Relaxed surfaces of CaY2O4 (Pnma)

Miller indices refer to the conventional cell with roughly a = 10.0 Å, b = 3.4 Å, c = 11.8 Å. A slab's termination, or an adsorbate's site, needn't be the most stable one. Unless it was free, the lattice is the bulk crystal's, which may come from another functional.

A (010) slab (16 Ca, 64 O and 32 Y atoms), relaxed in r2SCAN:
112
Lattice="9.7822 0 0 0 11.724 0 0 0 27.0897" pbc="T T F"
O 5.364 2.736 7.415
O 0.473 3.126 7.415
Y 0.425 7.175 7.685
Y 5.316 10.411 7.685
Y 1.233 1.067 7.82
Y 6.124 4.795 7.82
O 5.495 6.788 7.81
O 2.383 7.936 7.792
O 7.274 9.651 7.792
O 0.604 10.798 7.81
O 3.381 0.038 7.883
O 8.272 5.824 7.883
Ca 7.378 1.754 8.007
Ca 2.487 4.108 8.007
O 6.161 0.2 9.138
O 1.269 5.662 9.138
Ca 7.17 7.679 9.118
Ca 2.279 9.907 9.118
Y 4.361 1.608 9.161
Y 9.252 4.254 9.161
Y 3.88 7.114 9.186
Y 8.771 10.472 9.186
O 9.127 1.078 9.339
O 4.236 4.784 9.339
O 9.528 8.297 9.254
O 4.637 9.289 9.254
O 2.271 2.303 9.415
O 7.162 3.559 9.415
O 5.055 2.484 11.042
O 0.163 3.378 11.042
O 5.552 6.844 10.993
Y 0.589 7.158 10.993
O 2.643 8.008 10.999
O 7.534 9.578 10.999
Y 5.48 10.428 10.993
O 0.661 10.742 10.993
Y 0.928 1.263 11.091
Y 5.819 4.599 11.091
O 8.399 5.964 11.099
O 3.508 11.622 11.099
Ca 7.369 1.776 11.275
Ca 2.478 4.086 11.275
Ca 7.324 7.597 12.518
Ca 2.433 9.99 12.518
Y 3.993 7.163 12.628
O 9.651 8.323 12.64
O 4.76 9.263 12.64
Y 8.885 10.423 12.628
O 6.247 0.166 12.66
O 9.108 0.993 12.722
Y 4.226 1.351 12.707
Y 9.117 4.511 12.707
O 4.216 4.869 12.722
O 1.356 5.696 12.66
O 2.19 2.228 12.753
O 7.081 3.634 12.753
O 2.702 8.09 14.337
O 7.593 9.496 14.337
O 5.022 2.461 14.449
O 0.131 3.401 14.449
O 8.427 6.028 14.43
O 5.566 6.855 14.368
Y 0.665 7.213 14.383
Y 5.556 10.373 14.383
O 0.675 10.731 14.368
O 3.535 11.558 14.43
Y 0.898 1.301 14.461
Y 5.789 4.561 14.461
Ca 7.349 1.734 14.572
Ca 2.458 4.128 14.572
Ca 7.304 7.638 15.814
Ca 2.413 9.948 15.814
O 6.274 0.102 15.991
O 1.383 5.76 15.991
Y 3.963 7.125 15.999
O 9.619 8.346 16.048
O 4.728 9.24 16.048
Y 8.854 10.461 15.999
O 9.121 0.982 16.097
Y 4.302 1.296 16.097
O 2.248 2.146 16.091
O 7.139 3.716 16.091
Y 9.193 4.566 16.097
O 4.23 4.88 16.097
O 2.62 8.165 17.675
O 7.511 9.421 17.675
O 5.145 2.435 17.835
O 0.254 3.427 17.835
O 5.546 6.94 17.751
O 0.655 10.646 17.751
Y 1.011 1.252 17.904
Y 5.902 4.61 17.904
Y 0.53 7.47 17.929
Y 5.421 10.116 17.929
Ca 7.503 1.817 17.971
Ca 2.612 4.045 17.971
O 8.513 6.062 17.952
O 3.622 11.524 17.952
Ca 7.295 7.616 19.083
Ca 2.404 9.97 19.083
O 1.51 5.9 19.206
O 6.401 11.686 19.206
O 9.179 0.926 19.28
O 2.508 2.073 19.298
O 7.399 3.789 19.298
O 4.287 4.936 19.28
Y 3.658 6.929 19.269
Y 8.549 10.657 19.269
Y 4.466 1.313 19.405
Y 9.357 4.549 19.405
O 9.31 8.598 19.675
O 4.418 8.988 19.675

A (010) slab (24 Ca, 96 O and 48 Y atoms), relaxed in r2SCAN with the first 56 atoms held:
168
Lattice="9.7822 0 0 0 11.724 0 0 0 33.8267" pbc="T T F"
Y 0.836 1.31 14.387
Ca 7.296 1.718 14.387
O 4.945 2.472 14.387
O 0.054 3.39 14.387
Ca 2.405 4.144 14.387
Y 5.727 4.552 14.387
O 8.438 6.06 14.387
O 5.62 6.835 14.387
Y 0.707 7.194 14.387
O 2.752 8.055 14.387
O 7.643 9.531 14.387
Y 5.598 10.392 14.387
O 0.729 10.751 14.387
O 3.547 11.526 14.387
O 6.235 0.198 16.071
O 9.054 0.973 16.071
Y 4.184 1.332 16.071
O 2.139 2.193 16.071
O 7.03 3.669 16.071
Y 9.075 4.53 16.071
O 4.162 4.889 16.071
O 1.344 5.664 16.071
Y 4.055 7.172 16.071
Ca 7.377 7.58 16.071
O 9.728 8.334 16.071
O 4.837 9.252 16.071
Ca 2.486 10.006 16.071
Y 8.946 10.414 16.071
Y 0.836 1.31 17.755
Ca 7.296 1.718 17.755
O 4.945 2.472 17.755
O 0.054 3.39 17.755
Ca 2.405 4.144 17.755
Y 5.727 4.552 17.755
O 8.438 6.06 17.755
O 5.62 6.835 17.755
Y 0.707 7.194 17.755
O 2.752 8.055 17.755
O 7.643 9.531 17.755
Y 5.598 10.392 17.755
O 0.729 10.751 17.755
O 3.547 11.526 17.755
O 6.235 0.198 19.44
O 9.054 0.973 19.44
Y 4.184 1.332 19.44
O 2.139 2.193 19.44
O 7.03 3.669 19.44
Y 9.075 4.53 19.44
O 4.162 4.889 19.44
O 1.344 5.664 19.44
Y 4.055 7.172 19.44
Ca 7.377 7.58 19.44
O 9.728 8.334 19.44
O 4.837 9.252 19.44
Ca 2.486 10.006 19.44
Y 8.946 10.414 19.44
O 5.425 2.758 7.358
O 0.534 3.104 7.358
Y 0.46 7.183 7.709
Y 5.351 10.403 7.709
Y 1.306 1.041 7.783
Y 6.197 4.821 7.783
O 2.422 7.92 7.823
O 7.313 9.666 7.823
O 3.44 0.064 7.861
O 8.331 5.798 7.861
O 5.569 6.807 7.861
O 0.678 10.779 7.861
Ca 7.414 1.74 7.952
Ca 2.523 4.122 7.952
O 6.189 0.233 9.149
Y 4.414 1.662 9.102
Y 9.305 4.2 9.102
O 1.298 5.629 9.149
Y 3.923 7.113 9.21
Ca 7.22 7.667 9.239
Ca 2.328 9.919 9.239
Y 8.814 10.473 9.21
O 9.154 1.094 9.304
O 4.263 4.768 9.304
O 9.556 8.291 9.285
O 4.665 9.295 9.285
O 2.3 2.309 9.385
O 7.191 3.553 9.385
O 5.059 2.481 11.014
O 0.168 3.381 11.014
O 5.567 6.842 11.009
Y 0.608 7.16 11.013
O 2.672 7.984 11.024
O 7.563 9.602 11.024
Y 5.5 10.426 11.013
O 0.676 10.744 11.009
Y 0.935 1.257 11.051
Y 5.826 4.605 11.051
O 8.392 6.012 11.102
O 3.5 11.574 11.102
Ca 7.366 1.765 11.187
Ca 2.475 4.097 11.187
O 6.252 0.201 12.681
O 9.09 0.988 12.677
Y 4.2 1.335 12.667
O 2.17 2.239 12.722
O 7.061 3.623 12.722
Y 9.091 4.527 12.667
O 4.199 4.874 12.677
O 1.361 5.661 12.681
Y 4.03 7.179 12.66
Ca 7.352 7.576 12.684
O 9.706 8.32 12.678
O 4.815 9.266 12.678
Ca 2.461 10.01 12.684
Y 8.921 10.407 12.66
Ca 7.321 1.714 21.142
O 4.968 2.458 21.149
O 0.076 3.404 21.149
Ca 2.43 4.148 21.142
O 8.422 6.063 21.146
O 5.584 6.85 21.15
O 2.721 8.101 21.104
O 7.612 9.485 21.104
O 0.692 10.736 21.15
O 3.531 11.523 21.146
Y 0.861 1.317 21.166
Y 5.752 4.545 21.166
Y 0.692 7.197 21.159
Y 5.583 10.389 21.159
Ca 7.307 7.627 22.64
Ca 2.416 9.959 22.64
O 6.282 0.15 22.725
O 1.391 5.712 22.725
O 9.106 0.98 22.818
Y 4.283 1.298 22.814
O 2.219 2.122 22.803
O 7.11 3.74 22.803
Y 9.174 4.564 22.814
O 4.215 4.882 22.818
Y 3.957 7.119 22.776
O 9.614 8.343 22.813
O 4.723 9.243 22.813
Y 8.848 10.467 22.776
O 2.591 8.171 24.442
O 7.482 9.415 24.442
O 5.118 2.429 24.542
O 0.227 3.433 24.542
O 5.52 6.956 24.523
O 0.628 10.63 24.523
Y 0.968 1.251 24.617
Ca 7.454 1.805 24.588
Ca 2.563 4.057 24.588
Y 5.859 4.611 24.617
O 8.484 6.095 24.678
Y 0.478 7.524 24.725
Y 5.369 10.062 24.725
O 3.593 11.491 24.678
Ca 7.26 7.602 25.874
Ca 2.368 9.984 25.874
O 9.104 0.945 25.966
O 2.469 2.058 26.003
O 7.36 3.804 26.003
O 4.213 4.917 25.966
O 1.451 5.926 25.966
Y 3.585 6.903 26.043
Y 8.476 10.683 26.043
O 6.342 11.66 25.966
Y 4.431 1.321 26.118
Y 9.322 4.541 26.118
O 9.248 8.62 26.468
O 4.357 8.966 26.468
